Relaxed structures from a DFT study of the aqueous cleavage of the Ge-Si bond of GeH(SiH3)(OH)-SiH3 (a cluster model of SiGe) by HF2⁻; 3 further explicit waters

They can include metastable forms and fragments. Learned potentials proposed many of the starting structures.

The reactants' complex (2 F, 1 Ge, 15 H, 4 O and 2 Si atoms, charge -1, singlet), relaxed in B3LYP-D4 in a continuum of water:
24
pbc="F F F"
O 1.457 -0.524 0.563
Ge 1.788 0.827 -0.638
Si 0.461 0.449 -2.604
Si 1.375 2.922 0.457
F -2.185 0.689 0.991
F -0.388 0.227 2.343
O -0.078 -2.705 -0.141
O -2.479 -1.395 -0.711
O -0.711 -2.503 2.636
H 0.807 -0.236 1.249
H 3.289 0.647 -0.963
H 0.932 1.355 -3.684
H 0.597 -0.959 -3.059
H -0.97 0.734 -2.33
H 2.033 2.945 1.789
H 1.928 4.021 -0.378
H -0.083 3.136 0.628
H -1.339 0.486 1.634
H 0.539 -1.951 0.021
H -0.916 -2.27 -0.419
H -2.403 -0.608 -0.125
H -2.527 -1.032 -1.608
H -0.509 -2.727 1.701
H -0.617 -1.527 2.648

The products' complex (2 F, 1 Ge, 15 H, 4 O and 2 Si atoms, charge -1, singlet), relaxed in B3LYP-D4 in a continuum of water:
24
pbc="F F F"
O 0.723 1.975 0.549
Ge 0.357 0.251 1.039
Si 1.08 -1.445 -0.479
Si -2.888 -2.328 0.573
F 2.154 0.101 1.91
F -1.405 0.48 0.234
O -1.732 0.643 -2.392
O 0.689 2.119 -2.243
O 3.472 2.331 1.46
H 1.625 2.238 0.827
H -0.293 0.103 2.422
H 1.384 -2.685 0.28
H 2.325 -0.972 -1.137
H 0.067 -1.751 -1.518
H -2.876 -1.972 -0.864
H -3.621 -1.305 1.355
H -3.578 -3.635 0.735
H -0.132 1.615 -2.429
H -1.661 0.533 -1.413
H -1.594 -0.247 -2.749
H 0.74 2.111 -1.26
H -1.502 -2.465 1.081
H 3.136 1.448 1.749
H 3.53 2.857 2.271

An intermediate (2 F, 1 Ge, 15 H, 4 O and 2 Si atoms, charge -1, singlet), relaxed in B3LYP-D4 in a continuum of water:
24
pbc="F F F"
O 0.036 -0.717 -1.344
Ge 0.149 -2.296 0.59
Si 2.229 -2.767 -0.49
Si -0.074 -0.307 1.904
F 0.18 -3.584 1.957
F -0.97 2.832 -1.238
O 1.346 1.699 -1.231
O -1.424 3.601 1.205
O -2.346 0.655 -1.42
H 0.615 0.084 -1.298
H -1.124 -2.796 -0.113
H 2.991 -1.506 -0.669
H 1.994 -3.382 -1.822
H 3.039 -3.703 0.332
H -1.335 0.403 1.569
H 1.071 0.599 1.639
H -0.086 -0.652 3.35
H -1.861 1.529 -1.34
H 0.472 2.19 -1.218
H 1.714 1.816 -0.342
H -1.252 3.3 0.27
H -1.691 2.797 1.674
H -2.796 0.539 -0.57
H -0.875 -0.335 -1.393

An intermediate (2 F, 1 Ge, 15 H, 4 O and 2 Si atoms, charge -1, singlet), relaxed in B3LYP-D4 in a continuum of water:
24
pbc="F F F"
O 0.234 -1.685 0.031
Ge 1.785 -0.976 0.591
Si 1.699 -0.11 2.825
Si -2.026 -0.177 1.855
F 1.953 0.508 -0.463
F 1.687 -1.174 -3.84
O -0.29 2.179 -0.362
O -0.379 -1.277 -2.583
O -1.594 1.154 -2.542
H -0.531 -1.289 0.581
H 2.898 -1.884 0.057
H 1.131 -1.146 3.716
H 0.871 1.116 2.82
H 3.089 0.213 3.237
H -3.523 -0.347 1.627
H -2.047 -0.171 3.378
H -1.991 1.345 1.677
H -1.141 1.589 -1.775
H -0.803 1.825 0.39
H 0.53 1.648 -0.373
H 0.819 -1.208 -3.307
H -0.83 -0.392 -2.601
H -1.374 1.702 -3.311
H -0.165 -1.441 -1.628
